Relaxed surfaces of LaMoBO6 (P21/c)

Miller indices refer to the conventional cell with roughly a = 10.3 Å, b = 4.2 Å, c = 23.9 Å, beta = 115.4°. A slab's termination, or an adsorbate's site, needn't be the most stable one. Unless it was free, the lattice is the bulk crystal's, which may come from another functional.

A (10-2) slab with H added as an adsorbate (16 B, 1 H, 16 La, 16 Mo and 96 O atoms, net moment 1 μB), relaxed in r2SCAN with the first 40 atoms held:
145
Lattice="8.3381 0 0 0 23.9649 0 0 0 25.6575" pbc="T T F"
O 1.316 0.762 6.599
O 5.471 0.757 6.595
O 1.114 6.768 6.644
O 5.287 6.768 6.645
O 4.953 12.745 6.6
O 0.774 12.751 6.601
O 0.961 18.747 6.647
O 5.123 18.741 6.648
Mo 1.035 0.821 8.258
Mo 5.206 0.82 8.256
Mo 1.373 6.808 8.307
Mo 5.542 6.811 8.308
Mo 1.05 12.803 8.261
Mo 5.219 12.804 8.261
Mo 0.702 18.788 8.31
Mo 4.87 18.788 8.311
O 3.437 1.007 8.5
O 7.604 1.018 8.486
O 2.819 13.003 8.494
O 6.989 12.986 8.504
O 3.144 6.983 8.558
O 7.313 6.982 8.564
O 3.099 18.95 8.57
O 7.27 18.969 8.562
O 0.693 11.216 9.049
O 1.368 2.477 9.064
O 5.535 2.482 9.055
O 0.99 5.213 9.07
O 5.155 5.216 9.072
O 1.045 8.467 9.103
O 5.215 8.472 9.1
O 4.844 11.223 9.055
O 0.716 14.458 9.07
O 4.889 14.464 9.06
O 1.076 17.189 9.071
O 5.263 17.197 9.08
O 1.033 20.448 9.104
O 5.195 20.452 9.097
O 1.393 23.204 9.056
O 5.579 23.206 9.054
La 3.448 3.471 9.712
La 7.619 3.455 9.731
La 2.802 15.448 9.727
La 6.976 15.449 9.721
La 3.178 9.465 9.774
La 7.35 9.463 9.775
La 3.064 21.44 9.784
La 7.235 21.442 9.778
O 2.731 5.483 11.331
O 6.901 5.486 11.325
O 2.719 11.507 11.323
O 6.887 11.508 11.322
O 3.51 17.462 11.335
O 7.694 17.465 11.332
O 3.532 23.486 11.327
O 7.692 23.491 11.321
O 0.943 10.022 11.533
O 5.113 10.021 11.535
B 4.864 17.234 11.544
O 1.134 22.012 11.506
O 5.298 21.987 11.548
B 0.717 23.281 11.529
B 2.802 0.683 11.562
B 6.957 0.667 11.618
O 3.278 1.927 11.557
O 7.395 1.924 11.603
O 0.921 4.008 11.579
O 5.09 4.017 11.578
B 1.378 5.26 11.564
B 5.548 5.268 11.556
B 3.454 6.637 11.598
B 7.628 6.635 11.602
O 3.033 7.903 11.619
O 7.21 7.904 11.621
B 1.362 11.29 11.551
B 5.53 11.29 11.553
B 3.45 12.662 11.594
B 7.62 12.662 11.589
O 2.991 13.912 11.58
O 7.163 13.913 11.576
O 1.168 16.001 11.59
O 5.32 15.983 11.568
B 0.711 17.254 11.575
B 2.786 18.619 11.612
B 6.968 18.614 11.588
O 3.224 19.88 11.619
O 7.37 19.885 11.631
B 4.883 23.251 11.578
O 1.442 0.476 11.764
O 0.646 6.414 11.833
O 4.814 6.422 11.822
O 0.636 12.441 11.818
O 4.804 12.44 11.826
O 1.432 18.41 11.843
O 5.607 18.385 11.8
O 5.612 0.427 11.897
La 0.762 2.461 13.437
La 4.913 2.489 13.42
La 1.09 8.464 13.381
La 5.261 8.458 13.377
La 1.332 14.462 13.434
La 5.513 14.462 13.429
La 5.169 20.341 13.351
La 0.979 20.555 13.431
O 3.13 9.461 14.049
O 3.236 21.455 14.04
O 7.443 0.721 14.136
O 3.037 0.784 14.064
O 2.84 3.485 14.071
O 6.992 3.46 14.092
O 2.794 6.72 14.101
O 6.976 6.706 14.09
O 7.287 9.461 14.051
O 3.055 12.714 14.082
O 7.252 12.724 14.085
O 3.429 15.45 14.098
O 7.582 15.469 14.075
O 3.425 18.686 14.102
O 7.627 18.727 14.124
O 7.158 21.504 14.076
O 1.069 22.76 14.492
O 4.935 4.95 14.647
O 1.051 10.936 14.594
O 5.225 10.963 14.589
O 5.491 16.955 14.636
O 0.766 4.927 14.654
O 1.31 16.899 14.673
Mo 3.453 11.121 14.843
Mo 7.62 11.12 14.846
Mo 2.877 23.123 14.795
Mo 3.165 5.135 14.887
Mo 7.335 5.121 14.886
Mo 3.079 17.102 14.899
Mo 7.26 17.129 14.888
Mo 6.97 23.141 14.945
O 5.173 23.186 14.907
O 2.895 5.18 16.549
O 7.06 5.183 16.546
O 3.196 11.158 16.506
O 7.363 11.16 16.508
O 3.364 17.166 16.557
O 7.514 17.167 16.552
O 7.449 23.106 16.568
O 2.752 23.131 16.677
H 1.849 23.027 17.019

A (10-2) slab with H added as an adsorbate (16 B, 1 H, 16 La, 16 Mo and 96 O atoms, net moment 1 μB), relaxed in r2SCAN with the first 40 atoms held:
145
Lattice="8.3381 0 0 0 23.9649 0 0 0 25.6575" pbc="T T F"
O 1.316 0.762 6.599
O 5.471 0.757 6.595
O 1.114 6.768 6.644
O 5.287 6.768 6.645
O 4.953 12.745 6.6
O 0.774 12.751 6.601
O 0.961 18.747 6.647
O 5.123 18.741 6.648
Mo 1.035 0.821 8.258
Mo 5.206 0.82 8.256
Mo 1.373 6.808 8.307
Mo 5.542 6.811 8.308
Mo 1.05 12.803 8.261
Mo 5.219 12.804 8.261
Mo 0.702 18.788 8.31
Mo 4.87 18.788 8.311
O 3.437 1.007 8.5
O 7.604 1.018 8.486
O 2.819 13.003 8.494
O 6.989 12.986 8.504
O 3.144 6.983 8.558
O 7.313 6.982 8.564
O 3.099 18.95 8.57
O 7.27 18.969 8.562
O 0.693 11.216 9.049
O 1.368 2.477 9.064
O 5.535 2.482 9.055
O 0.99 5.213 9.07
O 5.155 5.216 9.072
O 1.045 8.467 9.103
O 5.215 8.472 9.1
O 4.844 11.223 9.055
O 0.716 14.458 9.07
O 4.889 14.464 9.06
O 1.076 17.189 9.071
O 5.263 17.197 9.08
O 1.033 20.448 9.104
O 5.195 20.452 9.097
O 1.393 23.204 9.056
O 5.579 23.206 9.054
La 3.459 3.446 9.745
La 7.355 9.487 9.713
La 2.782 15.469 9.718
La 7.632 3.434 9.768
La 3.181 9.44 9.812
La 6.966 15.443 9.789
La 3.057 21.437 9.808
La 7.241 21.45 9.787
O 6.93 5.513 11.248
O 6.831 11.521 11.243
O 3.59 23.519 11.22
O 2.667 11.51 11.314
O 3.465 17.494 11.257
O 7.618 17.477 11.337
O 7.74 23.48 11.347
O 2.787 5.487 11.393
B 2.856 0.684 11.532
O 5.16 4.025 11.527
B 1.42 5.231 11.539
B 5.582 5.283 11.512
B 7.664 6.645 11.491
O 0.923 9.98 11.48
O 5.06 10.039 11.548
B 1.312 11.252 11.523
B 5.473 11.309 11.482
B 3.402 12.667 11.549
O 1.074 15.973 11.511
B 0.641 17.227 11.507
B 4.825 17.305 11.48
B 2.736 18.633 11.539
O 1.16 21.961 11.512
O 5.344 22.034 11.522
B 0.761 23.226 11.534
B 4.946 23.311 11.47
B 7.016 0.686 11.571
O 3.262 1.949 11.614
O 7.526 1.917 11.627
O 0.987 3.987 11.571
B 3.503 6.643 11.642
O 7.256 7.92 11.59
B 7.558 12.656 11.57
O 2.941 13.92 11.622
O 5.261 16.043 11.568
B 6.903 18.644 11.577
O 5.658 0.502 11.713
O 0.675 6.407 11.719
O 4.757 12.469 11.699
O 7.138 13.909 11.704
O 1.379 18.39 11.723
O 5.539 18.467 11.701
O 3.15 19.888 11.701
O 7.373 19.896 11.662
O 1.512 0.411 11.772
O 4.866 6.446 11.804
O 3.044 7.893 11.79
O 0.567 12.388 11.81
La 0.957 8.362 13.325
La 0.957 2.244 13.447
La 5.416 8.515 13.413
La 1.193 14.336 13.409
La 0.939 20.277 13.399
La 5.021 2.669 13.536
La 5.121 14.569 13.461
La 5.23 20.589 13.465
O 7.497 9.873 13.995
O 7.577 21.761 14.018
O 3.515 0.794 14.082
O 7.568 3.835 14.105
O 7.168 6.988 14.123
O 3.34 12.886 14.137
O 2.947 15.795 14.073
O 7.837 15.813 14.098
O 2.816 21.659 14.109
O 6.928 0.989 14.22
O 2.748 3.548 14.187
O 7.027 18.863 14.169
O 2.243 9.97 14.299
O 6.401 12.777 14.284
O 3.905 18.812 14.272
O 5.002 4.836 14.454
O 3.599 7.247 14.644
O 1.296 18.088 14.631
O 1.009 23.843 14.619
O 1.238 5.814 14.693
O 4.902 10.468 14.732
O 5.237 22.711 14.722
O 0.717 12.265 14.76
O 5.367 16.579 14.846
Mo 7.789 5.444 14.892
Mo 7.463 11.483 14.935
Mo 2.942 17.448 14.938
Mo 2.726 23.34 14.873
Mo 6.941 23.268 14.905
Mo 3.311 11.266 14.979
Mo 7.045 17.217 14.952
Mo 3.252 5.183 15.076
H 3.294 7.742 15.417
O 7.445 5.353 16.534
O 2.997 23.292 16.534
O 7.2 11.21 16.576
O 3.076 11.448 16.635
O 3.11 17.287 16.604
O 7.468 17.315 16.578
O 7.27 23.274 16.555
O 3.263 4.949 16.725

A (10-2) slab with H added as an adsorbate (16 B, 1 H, 16 La, 16 Mo and 96 O atoms, net moment 1 μB), relaxed in r2SCAN with the first 40 atoms held:
145
Lattice="8.3381 0 0 0 23.9649 0 0 0 25.6575" pbc="T T F"
O 1.316 0.762 6.599
O 5.471 0.757 6.595
O 1.114 6.768 6.644
O 5.287 6.768 6.645
O 4.953 12.745 6.6
O 0.774 12.751 6.601
O 0.961 18.747 6.647
O 5.123 18.741 6.648
Mo 1.035 0.821 8.258
Mo 5.206 0.82 8.256
Mo 1.373 6.808 8.307
Mo 5.542 6.811 8.308
Mo 1.05 12.803 8.261
Mo 5.219 12.804 8.261
Mo 0.702 18.788 8.31
Mo 4.87 18.788 8.311
O 3.437 1.007 8.5
O 7.604 1.018 8.486
O 2.819 13.003 8.494
O 6.989 12.986 8.504
O 3.144 6.983 8.558
O 7.313 6.982 8.564
O 3.099 18.95 8.57
O 7.27 18.969 8.562
O 0.693 11.216 9.049
O 1.368 2.477 9.064
O 5.535 2.482 9.055
O 0.99 5.213 9.07
O 5.155 5.216 9.072
O 1.045 8.467 9.103
O 5.215 8.472 9.1
O 4.844 11.223 9.055
O 0.716 14.458 9.07
O 4.889 14.464 9.06
O 1.076 17.189 9.071
O 5.263 17.197 9.08
O 1.033 20.448 9.104
O 5.195 20.452 9.097
O 1.393 23.204 9.056
O 5.579 23.206 9.054
La 3.47 3.474 9.727
La 2.797 15.439 9.747
La 6.958 15.444 9.744
La 7.623 3.463 9.754
La 3.188 9.451 9.802
La 7.345 9.465 9.78
La 3.071 21.441 9.779
La 7.225 21.435 9.775
O 2.67 11.53 11.238
O 7.747 23.506 11.241
O 2.771 5.513 11.253
O 6.955 5.482 11.346
O 6.849 11.512 11.323
O 7.654 17.496 11.258
O 3.578 23.499 11.301
O 3.471 17.462 11.378
B 2.835 0.68 11.544
B 7.025 0.688 11.54
O 5.159 3.971 11.528
B 5.596 5.223 11.528
B 1.413 5.318 11.485
B 3.506 6.642 11.548
O 0.908 10.045 11.523
O 5.093 9.991 11.509
B 1.314 11.319 11.475
B 5.489 11.257 11.52
B 3.396 12.672 11.533
B 0.674 17.293 11.488
O 1.169 22.014 11.54
O 5.33 21.975 11.512
B 4.936 23.242 11.518
B 0.762 23.286 11.479
O 3.295 1.931 11.634
O 7.464 1.94 11.631
O 0.976 4.059 11.574
B 7.667 6.653 11.576
B 7.584 12.67 11.556
O 2.971 13.929 11.618
O 7.097 13.911 11.628
O 5.266 15.95 11.553
O 1.107 16.034 11.559
B 4.829 17.198 11.56
B 2.759 18.637 11.58
B 6.921 18.621 11.557
O 3.235 19.887 11.64
O 1.483 0.474 11.718
O 0.695 6.482 11.701
O 3.104 7.904 11.707
O 7.197 7.907 11.655
O 0.6 12.475 11.717
O 1.391 18.461 11.714
O 7.312 19.893 11.668
O 5.676 0.433 11.774
O 4.857 6.387 11.753
O 4.745 12.411 11.764
O 5.576 18.357 11.808
La 5.011 2.307 13.428
La 1.005 2.563 13.45
La 5.295 8.296 13.387
La 5.377 14.252 13.423
La 5.159 20.285 13.379
La 1.001 20.539 13.446
La 1.003 8.589 13.459
La 1.175 14.614 13.503
O 6.998 9.788 14.016
O 3.511 21.812 14
O 3.286 3.823 14.063
O 6.67 3.836 14.1
O 3.433 9.72 14.097
O 2.73 12.839 14.136
O 3.614 15.704 14.085
O 7.067 15.809 14.109
O 6.986 21.743 14.075
O 7.794 0.864 14.167
O 2.77 0.967 14.206
O 7.531 6.891 14.164
O 7.661 12.979 14.206
O 7.769 18.867 14.182
O 2.827 18.962 14.166
O 2.322 6.822 14.258
O 5.238 -0.002 14.635
O 5.247 11.893 14.605
O 4.938 6.121 14.66
O 1.004 10.739 14.719
O 1.26 16.674 14.675
O 1.107 22.651 14.735
O 0.814 4.581 14.811
Mo 3.003 17.277 14.84
O 5.251 17.94 14.78
Mo 7.485 5.238 14.941
Mo 3.293 5.461 14.932
Mo 7.64 11.287 14.897
Mo 3.533 11.39 14.871
Mo 6.979 17.431 14.949
Mo 2.796 23.239 14.904
Mo 6.929 23.405 14.882
O 3.287 11.308 16.534
O 7.305 11.292 16.546
O 3.16 23.232 16.546
O 7.176 23.278 16.542
O 3.091 5.283 16.593
O 7.093 5.333 16.575
O 7.338 17.29 16.592
O 3.147 17.266 16.718
H 2.334 17.046 17.196

A (10-2) slab (16 B, 16 La, 16 Mo and 96 O atoms), relaxed in r2SCAN with the first 40 atoms held:
144
Lattice="8.3381 0 0 0 23.9649 0 0 0 25.6575" pbc="T T F"
O 1.316 0.762 6.599
O 5.471 0.757 6.595
O 1.114 6.768 6.644
O 5.287 6.768 6.645
O 4.953 12.745 6.6
O 0.774 12.751 6.601
O 0.961 18.747 6.647
O 5.123 18.741 6.648
Mo 1.035 0.821 8.258
Mo 5.206 0.82 8.256
Mo 1.373 6.808 8.307
Mo 5.542 6.811 8.308
Mo 1.05 12.803 8.261
Mo 5.219 12.804 8.261
Mo 0.702 18.788 8.31
Mo 4.87 18.788 8.311
O 3.437 1.007 8.5
O 7.604 1.018 8.486
O 2.819 13.003 8.494
O 6.989 12.986 8.504
O 3.144 6.983 8.558
O 7.313 6.982 8.564
O 3.099 18.95 8.57
O 7.27 18.969 8.562
O 0.693 11.216 9.049
O 1.368 2.477 9.064
O 5.535 2.482 9.055
O 0.99 5.213 9.07
O 5.155 5.216 9.072
O 1.045 8.467 9.103
O 5.215 8.472 9.1
O 4.844 11.223 9.055
O 0.716 14.458 9.07
O 4.889 14.464 9.06
O 1.076 17.189 9.071
O 5.263 17.197 9.08
O 1.033 20.448 9.104
O 5.195 20.452 9.097
O 1.393 23.204 9.056
O 5.579 23.206 9.054
La 3.47 3.47 9.724
La 7.622 3.463 9.749
La 6.955 15.457 9.73
La 3.187 9.449 9.801
La 7.344 9.46 9.777
La 2.798 15.446 9.752
La 3.07 21.441 9.781
La 7.225 21.426 9.802
O 2.672 11.527 11.247
O 7.746 23.509 11.244
O 2.764 5.512 11.251
O 6.95 5.48 11.35
O 6.841 11.519 11.304
O 7.653 17.494 11.259
O 3.577 23.501 11.304
O 3.468 17.46 11.357
B 2.833 0.681 11.544
B 7.027 0.695 11.534
O 5.156 3.965 11.528
B 5.592 5.217 11.533
B 1.406 5.318 11.488
B 3.502 6.637 11.548
O 0.91 10.033 11.52
O 5.083 10.003 11.51
B 1.318 11.304 11.477
B 5.479 11.268 11.512
B 3.391 12.678 11.536
B 7.585 12.664 11.544
O 5.263 15.946 11.533
B 4.826 17.197 11.539
B 0.674 17.3 11.492
O 1.169 22.016 11.522
O 5.334 21.985 11.51
B 0.762 23.287 11.476
B 4.939 23.25 11.511
O 3.291 1.934 11.628
O 7.473 1.945 11.62
O 0.969 4.059 11.58
B 7.659 6.652 11.578
O 2.945 13.928 11.622
O 7.128 13.916 11.631
O 1.11 16.041 11.581
B 2.759 18.633 11.582
B 6.915 18.619 11.554
O 1.483 0.474 11.727
O 0.688 6.484 11.701
O 3.105 7.901 11.707
O 7.187 7.906 11.654
O 0.597 12.456 11.727
O 1.392 18.466 11.702
O 3.231 19.888 11.656
O 7.311 19.883 11.71
O 5.675 0.446 11.757
O 4.852 6.38 11.759
O 4.743 12.429 11.759
O 5.565 18.36 11.767
La 5.001 2.299 13.429
La 0.993 2.552 13.447
La 5.268 8.294 13.384
La 5.418 14.281 13.433
La 1.084 14.533 13.448
La 5.147 20.277 13.388
La 0.984 8.582 13.464
La 1.095 20.567 13.467
O 6.971 9.784 14.016
O 3.443 21.767 14.017
O 7.713 0.883 14.148
O 3.283 3.838 14.053
O 6.629 3.854 14.11
O 3.404 9.74 14.084
O 3.799 15.84 14.119
O 7.136 15.822 14.06
O 7.014 21.722 14.085
O 2.79 0.998 14.203
O 7.519 6.894 14.162
O 2.702 12.865 14.15
O 7.627 12.979 14.204
O 2.903 18.877 14.162
O 2.301 6.826 14.261
O 8.121 18.808 14.265
O 5.228 11.899 14.601
O 5.187 23.881 14.597
O 4.919 6.146 14.672
O 0.969 10.748 14.721
O 5.502 18.134 14.68
O 1.109 22.733 14.724
O 0.794 4.57 14.799
O 1.291 16.55 14.799
Mo 7.471 5.242 14.942
Mo 3.28 5.467 14.932
Mo 7.603 11.278 14.902
Mo 3.514 11.404 14.866
Mo 2.95 17.226 14.945
Mo 7.14 17.451 14.937
Mo 2.814 23.263 14.902
Mo 6.901 23.388 14.865
O 3.273 11.302 16.527
O 7.266 11.272 16.548
O 3.154 23.257 16.548
O 7.14 23.287 16.526
O 3.07 5.271 16.59
O 7.092 5.343 16.578
O 3.323 17.332 16.582
O 7.353 17.257 16.595
